Relaxed point defects in MgAsRb (P4/nmm)

Each is one defect in a periodic cell, named by the atoms that it adds and removes. Nearby atoms may have rearranged, and its site needn't be the most stable one. Unless it was free, the lattice is the bulk crystal's, which may come from another functional.

Rb in place of one As atom (As15Mg16Rb17, charge +2), loosely relaxed in r2SCAN:
48
Lattice="0 9.2137 -8.1094 9.2137 0 -8.1094 -9.2137 0 -8.1094" pbc="T T T"
Rb -1.425 7.727 -21.301
Rb 1.179 5.837 -19.175
As -1.169 3.48 -17.78
As -5.734 8.042 -17.778
As -1.135 8.061 -17.653
As 3.467 8.059 -17.588
Mg 1.165 3.541 -16.482
Mg -3.46 8.069 -16.264
Mg -3.44 3.478 -16.225
Mg 3.454 5.736 -16.227
Mg -1.162 5.76 -16.249
Mg 1.149 8.008 -16.155
Mg 5.772 8.04 -16.209
As 1.135 5.624 -14.779
As 5.75 5.729 -14.818
As -3.468 5.785 -14.821
Rb 0.646 1.203 -13.701
Rb -5.758 3.469 -13.32
Rb 3.633 3.604 -13.304
Rb -5.58 7.903 -13.292
Rb 3.45 8.049 -13.331
Rb -1.159 8.073 -13.331
Rb -1.462 3.816 -13.158
Rb 5.638 1.144 -11.106
Rb 1.178 5.68 -11.061
Rb -3.405 1.144 -11.042
Rb 5.723 5.728 -10.98
Rb -3.495 5.787 -10.931
Rb 1.211 1.142 -10.512
As -5.734 3.47 -9.654
As -1.17 8.03 -9.65
As -1.14 3.45 -9.522
As 3.468 3.447 -9.504
Mg 7.904 1.15 -8.465
Mg 1.17 7.98 -8.36
Mg -5.73 1.146 -8.295
Mg -1.186 1.143 -8.065
Mg -3.458 3.437 -8.138
Mg -1.155 5.748 -8.127
Mg 3.459 5.776 -8.137
Mg 3.523 1.151 -8.026
Mg 1.157 3.497 -8.05
As -3.542 1.146 -6.687
As 1.163 1.148 -6.667
As 5.932 1.154 -6.658
As 1.143 5.875 -6.675
Rb -1.152 3.431 -5.231
Rb 1.176 1.146 -2.996

Rb in place of one As atom (As15Mg16Rb17, charge +4), relaxed in r2SCAN:
48
Lattice="0 9.2137 -8.1094 9.2137 0 -8.1094 -9.2137 0 -8.1094" pbc="T T T"
Rb -1.364 7.843 -21.353
Rb 1.154 5.937 -19.259
As -1.144 3.444 -17.677
As -5.766 8.066 -17.676
As -1.152 8.057 -17.63
As 3.456 8.058 -17.629
Mg 1.153 3.904 -16.626
Mg -3.496 3.488 -16.18
Mg -5.723 5.713 -16.181
Mg -1.189 5.795 -16.179
Mg 3.496 5.796 -16.18
Mg -3.414 8.022 -16.179
Mg 5.719 8.021 -16.181
Mg 1.153 8.05 -16.182
As -3.456 5.756 -14.758
As 5.761 5.758 -14.757
As 1.152 5.66 -14.749
Rb 1.167 1.179 -14.493
Rb -5.789 3.423 -13.283
Rb -1.122 8.088 -13.282
Rb 3.431 8.085 -13.291
Rb -1.369 3.671 -13.224
Rb 3.681 3.68 -13.231
Rb -5.546 7.843 -13.23
Rb -3.275 1.149 -11.146
Rb 5.584 1.144 -11.141
Rb 1.149 5.579 -11.14
Rb 5.763 5.758 -10.954
Rb -3.454 5.756 -10.946
Rb 1.151 1.148 -10.744
As -5.763 3.446 -9.564
As -1.144 8.067 -9.563
As -1.152 3.452 -9.521
As 3.458 3.453 -9.524
Mg -5.308 1.149 -8.513
Mg 7.618 1.148 -8.506
Mg 1.152 7.617 -8.503
Mg -1.16 1.15 -8.075
Mg 3.463 1.148 -8.075
Mg -3.413 3.493 -8.071
Mg 1.152 3.46 -8.075
Mg -1.189 5.715 -8.074
As 1.151 1.148 -6.664
As -3.548 1.15 -6.64
As 5.85 1.15 -6.64
As 1.153 5.846 -6.64
Rb -1.127 3.429 -5.182
Rb 1.153 1.147 -3.008

Rb in place of one As atom (As15Mg16Rb17, charge -2, atomic moments summing to 0.9 μB), loosely relaxed in r2SCAN:
48
Lattice="0 9.2137 -8.1094 9.2137 0 -8.1094 -9.2137 0 -8.1094" pbc="T T T"
Rb -1.319 7.897 -21.45
Rb 1.137 5.835 -19.183
As -1.21 3.509 -17.884
As -5.699 7.997 -17.89
As -1.161 8.053 -17.605
As 3.451 8.057 -17.629
Mg -1.017 1.202 -16.254
Mg 1.114 3.332 -16.296
Mg -1.152 5.71 -16.314
Mg 3.425 5.714 -16.301
Mg -3.504 8.061 -16.312
Mg 5.795 8.091 -16.292
Mg -8.005 8.194 -16.256
Mg 1.142 8.005 -16.139
As -3.47 5.742 -14.89
As 5.755 5.754 -14.891
As 1.143 5.692 -14.8
Rb 1.288 1.264 -13.48
Rb -5.73 3.482 -13.374
Rb -1.191 8.018 -13.377
Rb 3.475 8.053 -13.4
Rb -1.351 3.62 -13.329
Rb 3.657 3.663 -13.317
Rb -5.589 7.852 -13.319
Rb -3.375 1.134 -11.075
Rb 5.721 1.141 -11.051
Rb 1.144 5.714 -11.051
Rb 5.786 5.779 -11.088
Rb -3.452 5.755 -10.975
Rb 1.122 1.123 -10.416
As -5.733 3.475 -9.729
As -1.166 8.045 -9.697
As 3.443 3.441 -9.574
As -1.153 3.447 -9.516
Mg -5.875 1.109 -8.189
Mg -3.497 3.421 -8.187
Mg 5.785 3.441 -8.233
Mg -1.121 5.792 -8.182
Mg 3.444 5.783 -8.234
Mg -1.208 1.14 -8.024
Mg 3.49 1.153 -8.05
Mg 1.156 3.489 -8.049
As -3.524 1.141 -6.683
As 1.146 1.144 -6.652
As 5.789 1.165 -6.715
As 1.167 5.79 -6.715
Rb -1.159 3.475 -5.286
Rb 1.149 1.146 -2.969

Rb in place of one As atom (As15Mg16Rb17, charge +3, atomic moments summing to 0.4 μB), loosely relaxed in r2SCAN:
48
Lattice="0 9.2137 -8.1094 9.2137 0 -8.1094 -9.2137 0 -8.1094" pbc="T T T"
Rb -1.426 7.724 -21.276
Rb 1.185 5.876 -19.206
As -5.739 8.049 -17.75
As -1.153 3.466 -17.736
As -1.137 8.057 -17.642
As 3.467 8.061 -17.588
Mg 1.173 3.688 -16.545
Mg -3.458 3.49 -16.192
Mg -5.741 5.756 -16.215
Mg -1.175 5.776 -16.215
Mg 3.472 5.754 -16.203
Mg 1.152 8.024 -16.161
Mg 5.757 8.025 -16.184
Mg -3.443 8.056 -16.234
As 1.136 5.623 -14.763
As 5.751 5.728 -14.791
As -3.468 5.785 -14.789
Rb 0.621 1.215 -13.91
Rb -5.771 3.457 -13.299
Rb 3.64 3.61 -13.288
Rb -5.582 7.9 -13.289
Rb -1.148 8.086 -13.305
Rb 3.444 8.056 -13.303
Rb -1.462 3.814 -13.133
Rb -3.37 1.146 -11.064
Rb 5.596 1.142 -11.134
Rb 1.181 5.641 -11.087
Rb 5.725 5.723 -10.955
Rb -3.498 5.796 -10.93
Rb 1.205 1.143 -10.603
As -5.738 3.459 -9.627
As -1.153 8.039 -9.617
As 3.469 3.448 -9.499
As -1.138 3.45 -9.521
Mg 7.744 1.146 -8.532
Mg -5.597 1.144 -8.353
Mg 1.176 7.837 -8.42
Mg -1.169 1.144 -8.071
Mg -3.439 3.451 -8.118
Mg 1.158 3.482 -8.054
Mg -1.168 5.732 -8.103
Mg 3.509 1.151 -8.035
As -3.541 1.146 -6.677
As 1.165 1.147 -6.662
As 1.142 5.875 -6.658
As 5.93 1.153 -6.638
Rb -1.143 3.423 -5.203
Rb 1.17 1.146 -3.011

Rb in place of one As atom (As15Mg16Rb17, charge +1, atomic moments summing to 0.4 μB), loosely relaxed in r2SCAN:
48
Lattice="0 9.2137 -8.1094 9.2137 0 -8.1094 -9.2137 0 -8.1094" pbc="T T T"
Rb -1.43 7.714 -21.322
Rb 1.178 5.801 -19.159
As -1.236 3.548 -17.893
As -5.707 8.012 -17.837
As -1.129 8.081 -17.673
As 3.474 8.058 -17.6
Mg 1.038 3.459 -16.384
Mg -1.171 5.765 -16.299
Mg -3.46 8.066 -16.293
Mg 3.425 5.723 -16.235
Mg 1.15 8.018 -16.154
Mg 5.794 8.074 -16.223
As 1.116 5.678 -14.785
As 5.744 5.733 -14.848
As -3.464 5.782 -14.838
Rb 0.71 1.073 -13.612
Rb 3.449 8.047 -13.362
Rb -5.746 3.48 -13.317
Rb 3.604 3.578 -13.347
Rb -5.577 7.904 -13.295
Rb -1.165 8.063 -13.32
Rb -1.4 3.758 -13.24
Rb 5.68 1.15 -11.077
Rb 1.169 5.71 -11.053
Rb -3.432 1.156 -11.039
Rb 5.69 5.735 -11.041
Rb -3.484 5.778 -10.911
Rb 1.215 1.153 -10.48
As -5.791 3.427 -9.585
As -1.127 8.088 -9.593
As 3.452 3.445 -9.521
As -1.143 3.459 -9.535
Mg 8.004 1.272 -8.37
Mg 1.244 8.04 -8.271
Mg -5.787 1.065 -8.201
Mg 5.774 3.484 -8.164
Mg 3.461 5.777 -8.161
Mg -1.18 1.15 -8.064
Mg -3.475 3.421 -8.145
Mg -1.137 5.77 -8.137
Mg 3.525 1.155 -8.023
Mg 1.157 3.499 -8.044
As -3.502 1.133 -6.687
As 1.166 1.153 -6.661
As 5.895 1.17 -6.654
As 1.154 5.843 -6.666
Rb -1.158 3.435 -5.263
Rb 1.171 1.154 -2.99

Rb in place of one As atom (As15Mg16Rb17, charge -1, atomic moments summing to 0.5 μB), relaxed in r2SCAN:
48
Lattice="0 9.2137 -8.1094 9.2137 0 -8.1094 -9.2137 0 -8.1094" pbc="T T T"
Rb -1.227 7.987 -21.561
Rb 1.089 5.856 -19.217
As -1.287 3.548 -17.936
As -5.663 7.927 -17.931
As 3.413 8.005 -17.638
As -1.169 8.041 -17.51
Mg 0.976 3.416 -16.472
Mg -1.205 5.683 -16.251
Mg 3.421 5.686 -16.263
Mg 5.775 8.1 -16.286
Mg -1.041 1.283 -16.2
Mg -3.527 8.009 -16.248
Mg -7.928 8.174 -16.196
Mg 1.13 7.962 -16.11
As 5.789 5.784 -14.922
As 1.142 5.58 -14.765
As -3.515 5.698 -14.843
Rb 1.792 1.811 -13.656
Rb 3.479 8.074 -13.407
Rb -5.79 3.424 -13.348
Rb -1.405 3.541 -13.261
Rb -5.673 7.813 -13.261
Rb -1.217 7.991 -13.328
Rb 3.997 3.971 -13.013
Rb -3.355 1.083 -11.107
Rb 5.948 5.951 -11.112
Rb 5.747 1.102 -11.039
Rb 1.11 5.744 -11.042
Rb -3.466 5.744 -10.931
Rb 1.029 1.022 -10.609
As -5.796 3.412 -9.64
As 3.386 3.386 -9.627
As -1.117 8.093 -9.562
As -1.201 3.408 -9.534
Mg -5.795 0.975 -8.351
Mg 5.72 3.43 -8.252
Mg 3.432 5.72 -8.25
Mg -3.52 3.417 -8.156
Mg -1.11 5.771 -8.179
Mg 3.433 1.124 -8.109
Mg 1.128 3.43 -8.111
Mg -1.245 1.127 -8.001
As -3.625 1.142 -6.654
As 1.112 1.108 -6.656
As 5.729 1.179 -6.748
As 1.18 5.729 -6.747
Rb -1.132 3.476 -5.297
Rb 1.109 1.102 -2.984

Rb in place of one As atom (As15Mg16Rb17, charge -3, atomic moments summing to 1.4 μB), loosely relaxed in r2SCAN:
48
Lattice="0 9.2137 -8.1094 9.2137 0 -8.1094 -9.2137 0 -8.1094" pbc="T T T"
Rb -1.434 7.661 -21.254
Rb 1.196 5.837 -19.143
As -1.23 3.549 -17.914
As -5.703 7.999 -17.868
As -1.15 8.102 -17.688
As 3.511 8.078 -17.553
Mg -1.147 5.765 -16.354
Mg 3.424 5.731 -16.258
Mg -5.763 5.822 -16.253
Mg -3.481 8.088 -16.326
Mg 1.064 3.318 -16.226
Mg -3.376 3.463 -16.249
Mg 1.159 8.059 -16.181
Mg 5.839 8.089 -16.246
As 5.755 5.734 -14.869
As -3.429 5.791 -14.854
As 1.114 5.767 -14.846
Rb 0.558 0.911 -13.503
Rb -5.707 3.527 -13.356
Rb 3.52 3.523 -13.374
Rb 3.447 8.026 -13.403
Rb -1.179 8.059 -13.396
Rb -1.244 3.711 -13.286
Rb -5.572 7.961 -13.307
Rb 5.606 1.165 -11.088
Rb 1.178 5.639 -11.068
Rb 5.624 5.663 -11.076
Rb -3.45 1.178 -11.02
Rb -3.494 5.772 -10.959
Rb 1.261 1.211 -10.472
As -1.191 8.04 -9.78
As -5.759 3.47 -9.654
As -1.155 3.474 -9.527
As 3.491 3.464 -9.388
Mg 8.149 1.195 -8.285
Mg -3.489 3.416 -8.165
Mg -1.126 5.804 -8.185
Mg 1.157 8.162 -8.203
Mg -5.943 1.087 -8.055
Mg -1.17 1.166 -8.077
Mg 3.546 1.162 -7.959
Mg 1.158 3.51 -8.011
As -3.453 1.137 -6.724
As 1.136 5.827 -6.681
As 1.161 1.164 -6.629
As 5.901 1.155 -6.633
Rb -1.18 3.439 -5.294
Rb 1.178 1.165 -2.953

Mg in place of one As atom (As15Mg17Rb16, charge -1), relaxed in r2SCAN:
48
Lattice="0 9.2137 -8.1094 9.2137 0 -8.1094 -9.2137 0 -8.1094" pbc="T T T"
Rb -1.19 8.028 -21.423
Rb 1.156 5.838 -19.161
As -1.245 3.546 -17.865
As -5.66 7.964 -17.866
As -1.147 8.062 -17.658
As 3.479 8.037 -17.6
Mg -1.146 1.307 -16.302
Mg 0.998 3.445 -16.31
Mg -1.179 5.761 -16.277
Mg -3.447 8.032 -16.276
Mg -7.903 8.068 -16.31
Mg 3.431 5.733 -16.204
Mg 1.148 8.046 -16.191
Mg 5.782 8.087 -16.203
As 1.116 5.738 -14.8
As -3.454 5.757 -14.809
As 5.759 5.756 -14.787
Mg 1.152 1.149 -14.379
Rb 3.45 8.067 -13.383
Rb -5.743 3.47 -13.325
Rb 3.49 3.483 -13.315
Rb -1.164 8.044 -13.325
Rb -1.286 3.587 -13.227
Rb -5.625 7.929 -13.222
Rb 5.682 1.145 -11.05
Rb -3.374 1.153 -11.05
Rb 1.15 5.674 -11.052
Rb 5.763 5.754 -11.122
Rb -3.453 5.757 -10.919
Rb 1.154 1.149 -10.729
As -5.788 3.423 -9.542
As -1.171 3.476 -9.488
As 3.453 3.451 -9.549
As -1.119 8.094 -9.541
Mg -5.764 0.993 -8.195
Mg 5.754 3.481 -8.166
Mg 3.485 5.752 -8.167
Mg -1.162 1.144 -8.079
Mg 3.468 1.155 -8.08
Mg -3.476 3.428 -8.094
Mg 1.159 3.467 -8.08
Mg -1.125 5.782 -8.094
As -3.468 1.113 -6.69
As 1.153 1.15 -6.652
As 5.771 1.187 -6.689
As 1.19 5.776 -6.691
Rb -1.146 3.45 -5.272
Rb 1.153 1.15 -2.911

Mg in place of one As atom (As15Mg17Rb16, charge -3), relaxed in r2SCAN:
48
Lattice="0 9.2137 -8.1094 9.2137 0 -8.1094 -9.2137 0 -8.1094" pbc="T T T"
Rb -1.264 7.954 -21.358
Rb 1.139 5.807 -19.146
As -1.195 3.489 -17.77
As -5.726 8.019 -17.774
As -1.168 8.052 -17.632
As 3.45 8.058 -17.64
Mg -1.148 5.733 -16.259
Mg 3.434 5.736 -16.268
Mg -3.488 8.072 -16.259
Mg 5.772 8.073 -16.269
Mg 1.143 8.061 -16.191
Mg -1.059 1.139 -16.142
Mg 1.148 3.354 -16.14
Mg -8.074 8.162 -16.141
As -3.463 5.758 -14.821
As 1.147 5.807 -14.8
As 5.751 5.757 -14.822
Mg 1.143 1.152 -14.29
Rb -5.754 3.465 -13.376
Rb -1.173 8.048 -13.374
Rb 3.451 8.06 -13.372
Rb -1.25 3.546 -13.252
Rb 3.547 3.563 -13.25
Rb -5.676 7.972 -13.25
Rb -3.463 5.758 -11.053
Rb -3.41 1.141 -11.037
Rb 5.7 1.156 -11.039
Rb 1.151 5.703 -11.036
Rb 5.754 5.755 -11.041
Rb 1.147 1.149 -10.755
As -5.716 3.501 -9.699
As -1.206 8.012 -9.699
As -1.159 3.453 -9.527
As 3.459 3.461 -9.523
Mg -3.483 3.44 -8.158
Mg -1.145 5.777 -8.159
Mg -1.16 1.148 -8.078
Mg 3.449 1.151 -8.08
Mg 5.778 3.441 -8.148
Mg 1.148 3.452 -8.079
Mg 3.438 5.781 -8.149
Mg -5.868 1.161 -8.036
As 5.704 1.145 -6.689
As -3.416 1.155 -6.688
As 1.141 5.708 -6.69
As 1.144 1.149 -6.643
Rb -1.16 3.457 -5.262
Rb 1.146 1.149 -2.854

Mg in place of one As atom (As15Mg17Rb16, charge -2, atomic moments summing to 0.3 μB), relaxed in r2SCAN:
48
Lattice="0 9.2137 -8.1094 9.2137 0 -8.1094 -9.2137 0 -8.1094" pbc="T T T"
Rb -1.223 7.993 -21.391
Rb 1.152 5.82 -19.155
As -1.212 3.515 -17.822
As -5.692 7.996 -17.825
As -1.154 8.056 -17.651
As 3.468 8.049 -17.625
Mg -1.159 5.744 -16.275
Mg -3.466 8.053 -16.274
Mg -1.088 1.219 -16.228
Mg 1.083 3.389 -16.231
Mg 3.436 5.735 -16.241
Mg -7.989 8.126 -16.233
Mg 1.149 8.052 -16.195
Mg 5.781 8.081 -16.241
As -3.455 5.757 -14.82
As 1.135 5.771 -14.805
As 5.76 5.757 -14.807
Mg 1.152 1.15 -14.333
Rb -5.743 3.47 -13.352
Rb -1.166 8.044 -13.352
Rb 3.455 8.061 -13.376
Rb 3.524 3.522 -13.282
Rb -1.266 3.569 -13.241
Rb -5.644 7.947 -13.239
Rb 5.762 5.755 -11.09
Rb -3.389 1.148 -11.045
Rb 5.697 1.15 -11.046
Rb 1.154 5.69 -11.044
Rb -3.453 5.756 -10.984
Rb 1.154 1.15 -10.744
As -5.747 3.463 -9.629
As -1.161 8.05 -9.63
As -1.161 3.464 -9.515
As 3.461 3.457 -9.542
Mg 5.772 3.46 -8.164
Mg 3.464 5.769 -8.166
Mg -5.821 1.079 -8.119
Mg -1.158 1.146 -8.084
Mg 3.464 1.154 -8.085
Mg -3.475 3.432 -8.131
Mg 1.157 3.462 -8.085
Mg -1.13 5.779 -8.132
As -3.438 1.133 -6.693
As 1.153 1.15 -6.651
As 5.743 1.167 -6.693
As 1.17 5.744 -6.695
Rb -1.151 3.455 -5.266
Rb 1.153 1.15 -2.896

Mg in place of one Rb atom (As16Mg17Rb15, charge +1), loosely relaxed in r2SCAN:
48
Lattice="0 9.2137 -8.1094 9.2137 0 -8.1094 -9.2137 0 -8.1094" pbc="T T T"
Rb -1.058 8.18 -21.411
Rb 1.127 5.826 -19.174
As -1.195 3.475 -17.751
As -5.761 8.043 -17.752
As -1.058 8.185 -17.691
As 3.327 8.163 -17.689
Mg 1.128 3.442 -16.312
Mg -1.156 5.738 -16.256
Mg 3.413 5.735 -16.26
Mg -3.504 8.081 -16.253
Mg 5.757 8.082 -16.262
Mg 1.135 7.972 -16.122
As 1.126 1.151 -14.919
As -3.477 5.76 -14.868
As 5.738 5.757 -14.874
As 1.129 5.708 -14.784
Rb -1.063 3.34 -13.306
Rb 3.308 3.336 -13.292
Rb -5.739 3.495 -13.323
Rb -1.217 8.018 -13.311
Rb 3.476 8.024 -13.327
Rb -5.904 8.179 -13.296
Rb -3.411 1.149 -11.062
Rb 5.666 1.152 -11.06
Rb 1.13 5.691 -11.061
Rb -3.478 5.758 -11.063
Rb 5.735 5.759 -11.068
Mg 1.076 1.154 -9.748
As -1.06 3.335 -9.577
As 3.318 3.348 -9.584
As -5.764 3.47 -9.643
As -1.192 8.043 -9.647
Mg 8.049 1.15 -8.205
Mg -5.798 1.151 -8.204
Mg -1.152 5.781 -8.15
Mg 1.127 8.075 -8.204
Mg -3.505 3.434 -8.147
Mg 5.753 3.437 -8.148
Mg 3.412 5.781 -8.145
Mg -1.276 1.151 -7.993
Mg 3.515 1.151 -8.026
Mg 1.135 3.548 -8.008
As -3.539 1.154 -6.668
As 1.127 1.153 -6.707
As 5.783 1.15 -6.679
As 1.126 5.813 -6.671
Rb -1.214 3.501 -5.211
Rb 1.128 1.15 -2.994

One As vacancy (As35Mg36Rb36, charge +3), relaxed in r2SCAN:
107
Lattice="0 13.8206 -8.1094 13.8206 0 -8.1094 -13.8206 0 -8.1094" pbc="T T T"
Rb -1.249 12.57 -21.383
Rb 3.554 12.569 -21.383
Rb -3.47 10.35 -19.103
Rb 1.152 10.363 -19.109
As -1.153 8.048 -17.657
As 3.457 8.048 -17.656
As -5.772 12.667 -17.657
As -1.155 12.665 -17.667
As 3.459 12.666 -17.668
As 8.076 12.667 -17.656
Mg 1.152 3.771 -16.455
Mg -3.51 3.501 -16.189
Mg -1.198 5.813 -16.189
Mg 3.501 5.813 -16.189
Mg -3.469 8.078 -16.216
Mg 1.152 8.078 -16.231
Mg 5.773 8.078 -16.215
Mg -10.319 10.31 -16.189
Mg -5.742 10.351 -16.216
Mg -1.154 10.366 -16.212
Mg 3.458 10.366 -16.212
Mg 8.046 10.351 -16.215
Mg -8.007 12.622 -16.189
Mg 10.311 12.622 -16.189
Mg -3.454 12.666 -16.212
Mg 1.152 12.656 -16.214
Mg 5.758 12.666 -16.212
As -3.414 1.151 -14.754
As 1.152 5.716 -14.754
As -8.063 5.756 -14.771
As -3.467 5.77 -14.762
As 5.771 5.769 -14.762
As 1.152 10.347 -14.774
As -12.669 10.406 -14.754
As -8.05 10.352 -14.762
As -3.454 10.366 -14.771
As 5.757 10.366 -14.77
As 10.354 10.353 -14.762
Rb -5.77 3.477 -13.301
Rb 8.073 3.476 -13.301
Rb -1.251 3.554 -13.273
Rb 3.555 3.554 -13.273
Rb -10.343 8.05 -13.301
Rb -5.758 8.061 -13.3
Rb -1.174 8.073 -13.301
Rb 3.477 8.073 -13.301
Rb 8.062 8.061 -13.3
Rb 12.648 8.05 -13.301
Rb -5.747 12.645 -13.301
Rb 8.051 12.646 -13.301
Rb -1.156 12.664 -13.321
Rb 3.459 12.664 -13.321
Rb -7.943 1.152 -11.135
Rb -12.668 5.876 -11.135
Rb 1.151 10.247 -11.135
Rb -3.457 1.152 -10.999
Rb 5.762 1.151 -10.999
Rb -8.049 5.771 -11.026
Rb -3.471 5.775 -10.993
Rb 1.152 5.761 -10.999
Rb 5.775 5.774 -10.994
Rb 10.354 5.771 -11.026
Rb -8.046 10.35 -10.993
Rb -3.467 10.353 -11.025
Rb 5.771 10.353 -11.026
Rb 1.152 1.152 -10.889
As -1.155 3.459 -9.558
As 3.459 3.459 -9.558
As -5.758 8.062 -9.554
As 8.063 8.062 -9.554
As -10.388 3.433 -9.529
As 12.692 3.433 -9.529
As -5.772 3.457 -9.547
As 8.076 3.457 -9.548
As -1.153 8.076 -9.546
As 3.457 8.076 -9.547
As -1.129 12.691 -9.529
As 3.433 12.692 -9.529
Mg -10.049 1.152 -8.346
Mg 12.353 1.151 -8.346
Mg 1.152 12.352 -8.347
Mg -5.742 1.151 -8.122
Mg -1.164 1.152 -8.104
Mg 3.467 1.152 -8.104
Mg 8.046 1.152 -8.121
Mg -8.007 3.5 -8.08
Mg -3.454 3.457 -8.103
Mg 1.152 3.467 -8.104
Mg 5.758 3.457 -8.103
Mg -5.742 5.773 -8.106
Mg -1.154 5.758 -8.103
Mg 3.458 5.758 -8.103
Mg 8.046 5.772 -8.107
Mg -3.469 8.045 -8.106
Mg 1.152 8.045 -8.121
Mg 5.773 8.045 -8.107
Mg -1.198 10.31 -8.08
As -3.472 1.151 -6.663
As 1.152 1.151 -6.68
As 5.776 1.151 -6.663
As -3.454 5.756 -6.661
As 1.152 5.775 -6.663
As -8.103 1.151 -6.645
Rb -1.156 3.459 -5.211
Rb 3.46 3.459 -5.211
Rb -3.573 1.151 -3.025
Rb 1.152 1.152 -2.994

As in place of one Mg atom (As37Mg35Rb36, charge +3), relaxed in r2SCAN:
108
Lattice="0 13.8206 -8.1094 13.8206 0 -8.1094 -13.8206 0 -8.1094" pbc="T T T"
Rb -1.164 12.632 -21.4
Rb 3.455 12.621 -21.348
Rb -3.45 10.347 -19.13
Rb 1.147 10.348 -19.104
As -1.149 8.059 -17.66
As -5.773 12.658 -17.689
As -1.162 12.668 -17.668
As 3.455 12.655 -17.661
As 8.072 12.668 -17.668
As 3.455 7.981 -17.635
As -10.366 12.873 -17.557
Mg 1.066 3.541 -16.219
Mg -5.757 5.761 -16.219
Mg -1.182 5.789 -16.218
Mg -8.045 8.057 -16.208
Mg -3.456 8.062 -16.219
Mg 1.134 8.066 -16.207
Mg 5.776 8.066 -16.207
Mg -5.728 10.335 -16.219
Mg -1.154 10.365 -16.219
Mg 3.455 10.362 -16.195
Mg 8.063 10.365 -16.219
Mg -7.976 12.582 -16.219
Mg -3.451 12.652 -16.23
Mg 1.146 12.664 -16.22
Mg 5.764 12.664 -16.22
Mg 10.361 12.651 -16.231
Mg 3.455 5.828 -16.065
Mg -10.366 10.295 -16.067
As 1.355 1.15 -14.881
As -3.374 1.151 -14.802
As -8.061 5.768 -14.77
As -3.452 5.756 -14.777
As -3.459 10.367 -14.778
As 1.149 10.356 -14.771
As 5.76 10.356 -14.771
As 10.368 10.368 -14.777
As 1.14 5.744 -14.749
As 5.77 5.744 -14.748
As -12.681 10.378 -14.75
As -8.051 10.378 -14.75
Rb 3.454 12.675 -13.352
Rb -5.74 3.46 -13.334
Rb -1.164 3.493 -13.29
Rb 8.074 3.493 -13.29
Rb -10.366 8.023 -13.271
Rb -5.74 8.057 -13.309
Rb -1.171 8.067 -13.308
Rb 3.455 8.101 -13.271
Rb 8.08 8.067 -13.308
Rb 12.649 8.057 -13.308
Rb -5.748 12.631 -13.291
Rb -1.172 12.664 -13.334
Rb 8.081 12.665 -13.334
Rb 3.455 3.502 -13.24
Rb -8.015 1.152 -11.089
Rb -3.417 1.152 -11.057
Rb 1.159 1.153 -10.978
Rb 5.751 1.153 -10.978
Rb -12.706 5.771 -11.038
Rb -8.025 5.771 -11.038
Rb -3.449 5.778 -11.021
Rb 1.146 5.779 -10.995
Rb 5.764 5.78 -10.995
Rb 10.36 5.778 -11.021
Rb -8.058 10.348 -10.995
Rb -3.46 10.347 -11.021
Rb 1.113 10.354 -11.038
Rb 5.796 10.355 -11.038
As -5.772 3.467 -9.579
As -1.162 3.458 -9.559
As 8.072 3.458 -9.558
As 12.683 3.468 -9.579
As -5.761 8.059 -9.551
As -1.15 8.066 -9.552
As 8.06 8.066 -9.552
As -1.138 12.658 -9.58
As 3.455 3.471 -9.549
As 3.455 8.143 -9.528
As -10.365 3.254 -9.449
Mg -5.689 1.152 -8.262
Mg 12.599 1.152 -8.263
As -10.366 1.153 -8.11
Mg -1.157 1.153 -8.134
Mg 3.455 1.151 -8.11
Mg 8.066 1.153 -8.134
Mg -7.976 3.542 -8.109
Mg -3.451 3.473 -8.12
Mg 1.145 3.461 -8.109
Mg 5.764 3.461 -8.109
Mg 10.361 3.473 -8.121
Mg -5.728 5.79 -8.109
Mg -1.154 5.761 -8.109
Mg 3.455 5.764 -8.084
Mg -3.455 8.062 -8.109
Mg 1.134 8.057 -8.099
Mg -1.183 10.335 -8.11
Mg 1.065 12.582 -8.11
As -8.265 1.151 -6.772
As -3.537 1.152 -6.692
As 1.136 1.152 -6.67
As 5.773 1.152 -6.669
As -3.459 5.756 -6.668
As 1.149 5.768 -6.66
Rb 3.454 3.448 -5.24
Rb -1.171 3.46 -5.224
Rb 1.105 1.152 -2.979
Rb -3.494 1.152 -2.948
